Relaxed structures: Im-3m Na(110) on R-3m PdCoO2(01-12)

3 cells of Na(110) on 2 of PdCoO2(01-12), with [1-10] along [2-1-10]; the film is strained by −2.3% and −4.8% in the plane and +2.5% along its normal. The learned potential PET-MAD placed the film on the substrate, for up to three pairs of terminations. DFT then relaxed up to 6 Å on each side of the interface, with the rest of the substrate held and the rest of the film rigid, and the same atoms of each slab alone.

The interface (Co10Na12O20Pd10), relaxed in r2SCAN+rVV10:
52
Lattice="-5.634 0 0 -2.817 -6.133 0 0 0 34.56" pbc="T T F"
O -7.042 -3.765 6.606
O -4.225 -3.765 6.606
Co -5.633 -2.723 7.149
Co -2.816 -2.723 7.149
Pd -7.04 -5.649 7.176
Pd -4.223 -5.649 7.176
O -4.224 -1.498 7.592
O -1.407 -1.498 7.592
O -5.633 -3.088 8.951
O -2.816 -3.088 8.951
Pd -5.633 -5.018 9.483
Pd -2.816 -5.018 9.483
Co -4.226 -1.947 9.454
Co -1.409 -1.947 9.454
O -5.633 -0.81 9.992
O -2.816 -0.81 9.992
O -4.224 -2.433 11.287
O -1.407 -2.433 11.287
Pd -7.043 -4.36 11.816
Pd -4.226 -4.36 11.816
Co -5.634 -1.294 11.816
Co -2.817 -1.294 11.816
O -4.226 -0.15 12.341
O -1.408 -0.15 12.341
O -5.634 -1.776 13.645
O -2.817 -1.776 13.641
Pd -5.634 -3.705 14.164
Pd -2.817 -3.707 14.16
Co -4.225 -0.633 14.171
Co -1.409 -0.633 14.171
O -5.634 -5.624 14.676
O -2.817 -5.622 14.692
O -4.217 -1.103 16.014
O -1.417 -1.103 16.014
Co -2.817 -6.089 16.514
Co -5.634 -6.038 16.511
Pd -4.207 -3.06 16.542
Pd -1.429 -3.06 16.542
O -7.046 -5.012 17.191
O -4.223 -5.011 17.191
Na -5.634 -3.965 18.783
Na -2.815 -1.627 18.806
Na -2.817 -5.036 19.029
Na -5.63 -1.494 21.732
Na -5.629 -5.571 22.023
Na -2.813 -3.484 22.132
Na -2.815 -5.55 25.036
Na -5.632 -3.505 25.036
Na -2.815 -1.461 25.036
Na -5.625 -5.549 27.988
Na -2.808 -3.505 27.988
Na -5.625 -1.461 27.988

The strained slab of Im-3m Na(110) alone (Na12), relaxed in r2SCAN+rVV10:
12
Lattice="-5.634 0 0 -2.817 -6.133 0 0 0 22.4" pbc="T T F"
Na -2.808 -5.54 6.753
Na -5.625 -3.496 6.753
Na -2.808 -1.452 6.753
Na -5.632 -5.541 9.706
Na -2.815 -3.496 9.706
Na -5.632 -1.452 9.706
Na -2.815 -5.541 12.695
Na -5.632 -3.497 12.695
Na -2.815 -1.452 12.695
Na -5.625 -5.541 15.646
Na -2.808 -3.496 15.646
Na -5.625 -1.452 15.646
